Relaxed surfaces of Th4CN3 (Pm-3m)

Miller indices refer to the conventional cell with roughly a = 5.2 Å. A slab's termination, or an adsorbate's site, needn't be the most stable one. Unless it was free, the lattice is the bulk crystal's, which may come from another functional.

A (100) slab (3 C, 9 N and 12 Th atoms), relaxed in r2SCAN with the first 8 atoms held:
24
Lattice="5.2255 0 0 0 5.2255 0 0 0 28.6837" pbc="T T F"
C 0 0 13.035
Th 2.613 0 13.035
Th 0 2.613 13.035
N 2.613 2.613 13.035
Th 0 0 15.648
N 2.613 0 15.648
N 0 2.613 15.648
Th 2.613 2.613 15.648
C 0 0 7.948
Th 2.613 0 7.867
Th 0 2.613 7.867
N 2.613 2.613 7.963
N 2.613 0 10.265
N 0 2.613 10.265
Th 0 0 10.45
Th 2.613 2.613 10.453
Th 2.613 0 18.217
Th 0 2.613 18.217
C 0 0 18.448
N 2.613 2.613 18.37
Th 2.613 2.613 20.742
Th 0 0 20.824
N 2.613 0 20.754
N 0 2.613 20.754

A (310) slab (7 C, 21 N and 28 Th atoms), relaxed in r2SCAN with the first 20 atoms held:
56
Lattice="5.2255 0 0 0 16.5244 0 0 0 27.1871" pbc="T T F"
N 0 4.957 11.941
Th 2.613 4.957 11.941
C 0 13.22 11.941
Th 2.613 13.22 11.941
Th 0 2.479 12.767
N 2.613 2.479 12.767
Th 0 10.741 12.767
N 2.613 10.741 12.767
N 0 0 13.594
Th 2.613 0 13.594
C 0 8.262 13.594
Th 2.613 8.262 13.594
Th 0 5.784 14.42
N 2.613 5.784 14.42
Th 0 14.046 14.42
N 2.613 14.046 14.42
C 0 3.305 15.246
Th 2.613 3.305 15.246
N 0 11.567 15.246
Th 2.613 11.567 15.246
Th 0 0.553 7.859
N 2.613 0.417 8.142
Th 2.613 6.479 8.658
N 0 14.996 8.742
Th 2.613 14.761 8.782
C 0 6.396 8.879
Th 0 4.149 9.576
N 2.613 4.412 9.586
N 2.613 12.349 9.577
Th 0 12.36 9.589
C 0 1.535 9.958
Th 2.613 1.63 10.26
Th 2.613 10.042 10.402
N 0 10.09 10.372
N 2.613 7.411 10.831
Th 0 7.557 11.034
N 2.613 15.699 11.02
Th 0 15.708 11.214
Th 0 9.094 16.01
Th 0 0.75 16.104
N 2.613 9.109 16.195
N 2.613 0.854 16.369
C 0 14.659 16.802
Th 2.613 6.608 16.882
Th 2.613 14.747 16.867
N 0 6.707 17.109
Th 0 4.095 17.633
Th 0 12.366 17.629
N 2.613 12.369 17.554
N 2.613 3.816 17.658
N 0 1.898 18.229
Th 2.613 1.75 18.485
C 0 9.71 18.484
Th 2.613 9.94 18.492
N 2.613 7.681 18.998
Th 0 7.538 19.266
